Relaxed structures from a DFT study of atomic Cl adsorbed on Al-terminated γ-TiAl(110)

They can include metastable forms and reference structures, such as a clean host or a free molecule. Learned potentials proposed many of the starting structures, and made any amorphous part.

A slab (Al48ClTi36), relaxed in rev-vdW-DF2 with the first 48 atoms held:
85
Lattice="12.1905 0 0 -4.0635 11.2331 0 0 0 25" pbc="T T F"
Al 0 1.404 6
Al 4.064 1.404 6
Al 8.127 1.404 6
Al 0 4.212 6
Al 4.064 4.212 6
Al 8.127 4.212 6
Al 0 7.021 6
Al 4.064 7.021 6
Al 8.127 7.021 6
Al 0 9.829 6
Al 4.064 9.829 6
Al 8.127 9.829 6
Ti 2.032 0 7.404
Ti 6.095 0 7.404
Ti 10.159 0 7.404
Ti 2.032 2.808 7.404
Ti 6.095 2.808 7.404
Ti 10.159 2.808 7.404
Ti -2.032 5.617 7.404
Ti 2.032 5.617 7.404
Ti 6.095 5.617 7.404
Ti -2.032 8.425 7.404
Ti 2.032 8.425 7.404
Ti 6.095 8.425 7.404
Al 0 1.404 8.808
Al 4.064 1.404 8.808
Al 8.127 1.404 8.808
Al 0 4.212 8.808
Al 4.064 4.212 8.808
Al 8.127 4.212 8.808
Al 0 7.021 8.808
Al 4.064 7.021 8.808
Al 8.127 7.021 8.808
Al 0 9.829 8.808
Al 4.064 9.829 8.808
Al 8.127 9.829 8.808
Ti 2.032 0 10.212
Ti 6.095 0 10.212
Ti 10.159 0 10.212
Ti 2.032 2.808 10.212
Ti 6.095 2.808 10.212
Ti 10.159 2.808 10.212
Ti -2.032 5.617 10.212
Ti 2.032 5.617 10.212
Ti 6.095 5.617 10.212
Ti -2.032 8.425 10.212
Ti 2.032 8.425 10.212
Ti 6.095 8.425 10.212
Al 0 1.404 11.636
Al 4.062 1.404 11.637
Al 8.127 1.402 11.64
Al -0.001 4.213 11.636
Al 4.063 4.215 11.64
Al 8.129 4.212 11.637
Al -0.003 7.019 11.632
Al 4.064 7.016 11.625
Al 8.129 7.019 11.632
Al -0.003 9.831 11.632
Al 4.063 9.833 11.624
Al 8.129 9.831 11.632
Ti 10.154 0.004 13.05
Ti 2.028 2.803 13.049
Ti 6.095 2.809 13.044
Ti 10.162 2.814 13.049
Ti 2.036 5.613 13.05
Ti 2.015 8.424 13.002
Ti 6.112 8.426 13.004
Ti 6.1 0.005 13.051
Ti -2.031 5.62 13.052
Ti 6.09 5.612 13.051
Ti -2.032 8.425 13.057
Ti -2.032 11.231 13.052
Al -0.003 1.403 14.37
Al 4.064 1.401 14.369
Al 8.126 1.417 14.373
Al 0.002 4.213 14.369
Al 4.064 4.2 14.373
Al 8.126 4.216 14.369
Al 0.021 7.023 14.369
Al 4.062 6.975 14.433
Al 8.106 7.024 14.37
Al 0.021 9.826 14.37
Al 8.106 9.826 14.369
Al 4.062 9.875 14.432
Cl 4.057 8.425 16.343

A slab (Al48ClTi36), relaxed in rev-vdW-DF2 with the first 48 atoms held:
85
Lattice="12.1905 0 0 -4.0635 11.2331 0 0 0 25" pbc="T T F"
Al 0 1.404 6
Al 4.064 1.404 6
Al 8.127 1.404 6
Al 0 4.212 6
Al 4.064 4.212 6
Al 8.127 4.212 6
Al 0 7.021 6
Al 4.064 7.021 6
Al 8.127 7.021 6
Al 0 9.829 6
Al 4.064 9.829 6
Al 8.127 9.829 6
Ti 2.032 0 7.404
Ti 6.095 0 7.404
Ti 10.159 0 7.404
Ti 2.032 2.808 7.404
Ti 6.095 2.808 7.404
Ti 10.159 2.808 7.404
Ti -2.032 5.617 7.404
Ti 2.032 5.617 7.404
Ti 6.095 5.617 7.404
Ti -2.032 8.425 7.404
Ti 2.032 8.425 7.404
Ti 6.095 8.425 7.404
Al 0 1.404 8.808
Al 4.064 1.404 8.808
Al 8.127 1.404 8.808
Al 0 4.212 8.808
Al 4.064 4.212 8.808
Al 8.127 4.212 8.808
Al 0 7.021 8.808
Al 4.064 7.021 8.808
Al 8.127 7.021 8.808
Al 0 9.829 8.808
Al 4.064 9.829 8.808
Al 8.127 9.829 8.808
Ti 2.032 0 10.212
Ti 6.095 0 10.212
Ti 10.159 0 10.212
Ti 2.032 2.808 10.212
Ti 6.095 2.808 10.212
Ti 10.159 2.808 10.212
Ti -2.032 5.617 10.212
Ti 2.032 5.617 10.212
Ti 6.095 5.617 10.212
Ti -2.032 8.425 10.212
Ti 2.032 8.425 10.212
Ti 6.095 8.425 10.212
Al 8.127 1.404 11.625
Al -0.001 4.213 11.636
Al 4.062 4.202 11.634
Al 8.13 4.219 11.619
Al 0 7.021 11.64
Al 4.06 7.001 11.626
Al 8.131 7.04 11.626
Al 0.002 9.828 11.636
Al 4.061 9.822 11.618
Al 8.129 9.839 11.634
Al 0.001 1.405 11.668
Al 4.063 1.403 11.668
Ti 6.114 2.831 13.037
Ti 10.144 2.84 13.035
Ti 6.125 5.624 13.015
Ti 10.127 5.65 13.031
Ti 2.065 8.391 13.03
Ti 6.067 8.418 13.015
Ti 2.047 11.201 13.035
Ti 6.076 11.21 13.036
Ti 2.036 0.004 13.096
Ti 2.027 2.805 13.096
Ti 2.033 5.567 13.065
Ti -2.033 8.474 13.065
Al 8.127 1.404 14.343
Al -0.074 4.246 14.36
Al 4.136 4.232 14.357
Al 8.129 4.231 14.353
Al 0 7.021 14.352
Al 4.079 6.997 14.354
Al 8.113 7.045 14.354
Al 0.075 9.794 14.359
Al 4.062 9.81 14.353
Al 8.056 9.811 14.357
Al -0.361 1.408 14.492
Al 4.431 1.4 14.499
Cl 2.043 1.404 15.296

A slab (Al48ClTi36), relaxed in rev-vdW-DF2 with the first 48 atoms held:
85
Lattice="12.1905 0 0 -4.0635 11.2331 0 0 0 25" pbc="T T F"
Al 0 1.404 6
Al 4.064 1.404 6
Al 8.127 1.404 6
Al 0 4.212 6
Al 4.064 4.212 6
Al 8.127 4.212 6
Al 0 7.021 6
Al 4.064 7.021 6
Al 8.127 7.021 6
Al 0 9.829 6
Al 4.064 9.829 6
Al 8.127 9.829 6
Ti 2.032 0 7.404
Ti 6.095 0 7.404
Ti 10.159 0 7.404
Ti 2.032 2.808 7.404
Ti 6.095 2.808 7.404
Ti 10.159 2.808 7.404
Ti -2.032 5.617 7.404
Ti 2.032 5.617 7.404
Ti 6.095 5.617 7.404
Ti -2.032 8.425 7.404
Ti 2.032 8.425 7.404
Ti 6.095 8.425 7.404
Al 0 1.404 8.808
Al 4.064 1.404 8.808
Al 8.127 1.404 8.808
Al 0 4.212 8.808
Al 4.064 4.212 8.808
Al 8.127 4.212 8.808
Al 0 7.021 8.808
Al 4.064 7.021 8.808
Al 8.127 7.021 8.808
Al 0 9.829 8.808
Al 4.064 9.829 8.808
Al 8.127 9.829 8.808
Ti 2.032 0 10.212
Ti 6.095 0 10.212
Ti 10.159 0 10.212
Ti 2.032 2.808 10.212
Ti 6.095 2.808 10.212
Ti 10.159 2.808 10.212
Ti -2.032 5.617 10.212
Ti 2.032 5.617 10.212
Ti 6.095 5.617 10.212
Ti -2.032 8.425 10.212
Ti 2.032 8.425 10.212
Ti 6.095 8.425 10.212
Al 0.009 1.404 11.647
Al 4.064 1.404 11.628
Al 8.118 1.404 11.646
Al 0.002 4.204 11.641
Al 4.065 4.225 11.623
Al 8.124 4.204 11.64
Al -0.003 7.013 11.635
Al 4.066 7.028 11.634
Al 8.127 7.021 11.635
Al -0.002 9.816 11.623
Al 4.061 9.838 11.641
Al 8.131 9.838 11.64
Ti 2.078 2.81 13.05
Ti 6.051 2.809 13.05
Ti 2.033 5.618 13.04
Ti 6.101 5.623 13.041
Ti -2.038 8.418 13.041
Ti 2.032 8.422 13.04
Ti 1.986 11.231 13.05
Ti 10.159 0.012 13.073
Ti 10.158 2.796 13.073
Ti 10.152 5.6 13.051
Ti 6.101 8.441 13.051
Ti -1.987 11.232 13.05
Al 0.057 1.405 14.384
Al 8.07 1.403 14.384
Al 0.018 4.203 14.371
Al 4.067 4.249 14.358
Al 8.107 4.2 14.372
Al -0.003 7.008 14.363
Al 4.067 7.032 14.363
Al 8.126 7.021 14.37
Al -0.002 9.791 14.358
Al 4.045 9.838 14.371
Al 8.147 9.841 14.372
Al 4.065 1.404 14.649
Cl 4.064 1.404 16.829

A slab (Al48ClTi36), relaxed in rev-vdW-DF2 with the first 48 atoms held:
85
Lattice="12.1905 0 0 -4.0635 11.2331 0 0 0 25" pbc="T T F"
Al 0 1.404 6
Al 4.064 1.404 6
Al 8.127 1.404 6
Al 0 4.212 6
Al 4.064 4.212 6
Al 8.127 4.212 6
Al 0 7.021 6
Al 4.064 7.021 6
Al 8.127 7.021 6
Al 0 9.829 6
Al 4.064 9.829 6
Al 8.127 9.829 6
Ti 2.032 0 7.404
Ti 6.095 0 7.404
Ti 10.159 0 7.404
Ti 2.032 2.808 7.404
Ti 6.095 2.808 7.404
Ti 10.159 2.808 7.404
Ti -2.032 5.617 7.404
Ti 2.032 5.617 7.404
Ti 6.095 5.617 7.404
Ti -2.032 8.425 7.404
Ti 2.032 8.425 7.404
Ti 6.095 8.425 7.404
Al 0 1.404 8.808
Al 4.064 1.404 8.808
Al 8.127 1.404 8.808
Al 0 4.212 8.808
Al 4.064 4.212 8.808
Al 8.127 4.212 8.808
Al 0 7.021 8.808
Al 4.064 7.021 8.808
Al 8.127 7.021 8.808
Al 0 9.829 8.808
Al 4.064 9.829 8.808
Al 8.127 9.829 8.808
Ti 2.032 0 10.212
Ti 6.095 0 10.212
Ti 10.159 0 10.212
Ti 2.032 2.808 10.212
Ti 6.095 2.808 10.212
Ti 10.159 2.808 10.212
Ti -2.032 5.617 10.212
Ti 2.032 5.617 10.212
Ti 6.095 5.617 10.212
Ti -2.032 8.425 10.212
Ti 2.032 8.425 10.212
Ti 6.095 8.425 10.212
Al 0.003 1.424 11.626
Al 4.063 1.404 11.64
Al 8.122 1.385 11.626
Al 0.002 4.223 11.634
Al 4.064 4.212 11.636
Al 8.124 4.205 11.618
Al 8.128 7.021 11.624
Al -0.002 9.829 11.636
Al 4.061 9.819 11.634
Al 8.13 9.836 11.618
Al 0 7.022 11.67
Al 4.063 7.019 11.666
Ti 1.998 0.034 13.029
Ti 10.186 0.007 13.016
Ti 6.125 2.775 13.031
Ti 10.127 2.8 13.014
Ti 6.111 5.585 13.031
Ti 10.139 5.593 13.039
Ti 6.115 8.447 13.033
Ti -2.047 8.457 13.037
Ti 2.031 2.858 13.065
Ti 2.039 5.62 13.098
Ti 2.029 8.42 13.098
Ti 2.032 11.183 13.065
Al 8.126 7.021 14.343
Al -0.015 1.428 14.354
Al 4.063 1.404 14.353
Al 8.14 1.38 14.354
Al -0.075 4.192 14.356
Al 4.136 4.18 14.361
Al 8.124 4.194 14.353
Al 4.132 9.846 14.358
Al 8.128 9.848 14.353
Al -0.078 9.864 14.358
Al -0.375 7.024 14.51
Al 4.418 7.017 14.479
Cl 1.983 7.02 15.299
